Relaxed point defects in WAs2O7 (P1)

Each is one defect in a periodic cell, named by the atoms that it adds and removes. Nearby atoms may have rearranged, and its site needn't be the most stable one. Unless it was free, the lattice is the bulk crystal's, which may come from another functional.

One O vacancy (As16O55W8), relaxed in r2SCAN+U:
79
Lattice="7.6596 0.0604 8.3234 7.8691 8.5305 -0.0001 -15.8766 8.4696 -8.324" pbc="T T T"
As -9.696 10.831 -6.75
As -6.257 15.147 -6.014
O -11.299 7.815 -5.819
O -8.883 11.986 -5.665
O -7.55 14.26 -5.156
As -4.76 11.792 -4.944
O -6.442 11.834 -4.581
O -4.616 13.66 -4.643
W -8.095 12.771 -4.155
W -4.167 16.991 -4.154
W -7.918 4.315 -4.149
O -10.315 9.354 -3.967
O -1.71 13.734 -3.756
O -3.527 11.836 -3.694
O -7.544 8.815 -3.641
As -3.379 13.689 -3.396
O -3.263 6.928 -3.266
O -3.49 15.459 -3.263
As -8.874 9.558 -3.094
As -0.821 9.612 -3.061
O -0.635 11.322 -3.068
O -7.159 4.992 -2.582
O -4.61 9.129 -2.532
As 2.145 10.244 -2.009
As -5.795 10.328 -1.919
O -3.67 13.454 -1.715
O -3.384 4.953 -1.636
As -6.28 6.266 -1.602
O -1.231 9.156 -1.48
O 3.247 11.122 -0.83
O 0.273 6.848 -0.719
O -6.687 9.333 -0.743
O 1.407 9.253 -0.711
O -4.71 11.109 -0.743
O 0.184 15.403 -0.725
O 2.225 4.971 -0.383
O 2.181 13.604 -0.365
O -4.582 7.893 -0.103
W 0.003 0.048 0.048
W 3.799 12.667 -0.019
W -4.257 12.785 -0.012
W -0.149 8.564 0.073
O -2.381 3.362 0.351
O -2.505 12.121 0.37
O 6.183 7.891 0.569
O -1.82 7.864 0.652
O 4.422 5.922 0.752
O -0.559 10.267 0.833
O -0.357 1.724 0.872
As -3.435 7.351 0.899
O -3.311 5.668 0.991
O 3.375 3.572 1.711
O 0.669 8.047 1.657
O 8.606 7.991 1.675
As 6.049 10.841 1.672
O 3.124 12.071 1.685
As 5.536 6.803 1.817
As 1.621 6.69 2.346
O 4.319 7.917 2.441
O 6.844 12.1 2.653
O 0.276 5.856 3.17
O 3.189 1.586 3.318
O 3.046 10.102 3.282
As 3.076 3.345 3.396
O 1.396 3.425 3.727
O 3.301 5.213 3.659
O 10.151 7.63 3.721
O 2.122 7.614 3.781
W 3.685 8.527 4.164
O 5.479 9.347 4.315
O 6.122 5.193 4.565
O 4.217 3.368 4.735
O 8.242 8.97 4.811
As 4.466 5.215 4.986
O 7.222 2.802 5.254
O 8.503 5.03 5.739
O 11.035 9.12 5.822
As 9.333 6.253 6.734
O 6.587 0.655 6.819
